Relaxed structures from a DFT study of these cases:
- a full inhibitor layer of trichloro(propyl)silane (bound by Si(nPr)Cl3 + H* → SiC3H7Cl2* + HCl) on amorphous HfO2 with 6.7 OH per nm²
- an inhibitor layer of trichloro(propyl)silane (bound by Si(nPr)Cl3 + H* → SiC3H7Cl2* + HCl) on amorphous HfO2 with 6.7 OH per nm²

They can include metastable forms and reference structures, such as a clean host or a free molecule. Learned potentials proposed many of the starting structures, and made any amorphous part.

A slab (C6Cl4H26Hf28O63Si2), relaxed in r2SCAN+rVV10 with the first 49 atoms held:
129
Lattice="11.0452 0 0 -0.3012 10.8186 0 0 0 32.5" pbc="T T F"
H 3.936 6.808 6
O 4.147 7.473 6.655
H 0.503 1.544 7.021
H 2.618 3.776 7.005
O 1.034 0.885 7.479
O 1.971 3.436 7.627
H 6.892 8.544 7.691
O 1.544 9.102 7.869
O 9.528 8.735 8.066
Hf 3.057 7.979 8.209
H 4.377 10.627 8.22
O 2.018 6.307 8.3
O 4.565 9.685 8.312
O 6.901 8.257 8.61
Hf -0.088 9.996 8.559
O 10.165 4.413 8.75
Hf 2.333 1.742 8.914
O 4.261 1.958 8.916
Hf 1.026 4.792 8.981
H 6.879 6.044 8.958
O 9.872 0.572 9.287
O 6.962 5.309 9.578
O 7.571 2.533 9.751
Hf 8.725 8.243 9.782
O 1.72 0.124 9.932
Hf 5.617 9.168 10.042
O 1.548 3.061 10.13
Hf 8.717 4.309 10.109
O 3.958 7.954 10.117
Hf 5.618 2.347 10.356
O 9.403 6.454 10.389
O 10.53 9.066 10.431
O 5.564 0.263 10.567
Hf 8.797 1.012 10.78
O 7.66 9.826 10.836
O 0.983 5.385 10.872
O 5.046 4.194 10.951
O 6.887 7.56 10.973
O 9.74 2.813 11.216
Hf 6.206 5.764 11.69
O 1.466 8.172 11.661
Hf 0.733 10.249 11.7
Hf -0.152 6.857 11.828
Hf 0.517 3.438 11.92
O 7.726 4.499 11.956
O 4.279 2.079 12.061
O 6.846 1.814 12.203
Hf 3.387 7.977 12.179
O 5.192 9.052 12.168
O 9.958 0.162 12.264
O 0.982 1.476 12.336
O 4.175 6.117 12.328
Hf 5.153 0.302 12.644
O 10.3 5.038 12.598
O 2.795 10.179 12.56
Hf 7.385 8.7 12.745
Hf 4.025 4 12.77
O 9.413 8.101 12.778
O 2.086 3.872 13.153
O 6.77 6.885 13.477
O 6.678 10.455 13.501
Hf 7.486 3.137 13.608
O 5.779 4.265 13.591
O 0.46 9.904 13.725
O 0.389 6.877 13.915
Hf 10.788 1.066 13.985
O -0.069 3.151 14.228
O 3.023 8.112 14.241
O 8.861 1.728 14.257
O 4.405 0.165 14.552
Hf 10.214 5.155 14.583
Hf 10.154 8.598 14.731
O 8.278 4.701 14.789
H 5.764 4.951 14.843
O 7.971 8.781 14.823
Hf 2.241 10.089 14.755
O 3.199 5.199 14.985
Hf 7.917 0.136 15.144
O 1.584 1.215 15.071
O 6.56 1.874 15.071
Hf 1.862 3.326 15.153
O 3.91 2.872 15.251
Hf 7.41 6.726 15.406
Hf 1.93 6.794 15.36
O 9.642 10.526 15.382
O 9.464 6.856 15.608
O 0.749 5.045 15.81
O 5.827 5.397 15.769
O 1.017 8.627 15.856
Hf 4.951 1.353 16.086
O 6.224 10.706 16.683
Hf 4.198 4.688 16.756
O 6.447 7.871 16.775
O 3.095 10.735 16.848
H 6.133 9.751 16.913
O 2.384 3.586 17.225
O 2.945 6.424 17.163
H 0.333 0.545 17.274
H 5.759 7.446 17.3
O 5.131 2.889 17.519
H 1.712 4.137 17.644
H 3.133 6.986 17.926
Cl 8.101 5.252 18.02
H 9.22 9.891 18.123
H 0.637 9.106 18.16
C 0.234 0.33 18.341
H 9.152 0.787 18.366
H 5.437 2.867 18.434
O 5.095 5.531 18.415
Si 2.665 10.395 18.368
C 0.894 10.014 18.715
C 9.529 10.797 18.654
H 0.515 1.243 18.876
Cl 3.835 8.799 19.046
Si 6.432 5.498 19.27
Cl 3.548 1.12 19.608
H 6.666 7.854 19.642
H 9.388 10.617 19.722
H 0.823 9.781 19.784
C 6.737 6.989 20.313
H 8.891 6.978 20.346
Cl 6.455 3.787 20.451
H 5.896 7.073 21.012
C 8.069 7.021 21.067
H 8.108 9.173 21.313
H 8.163 6.13 21.695
C 8.206 8.273 21.924
H 9.175 8.31 22.425
H 7.429 8.31 22.69
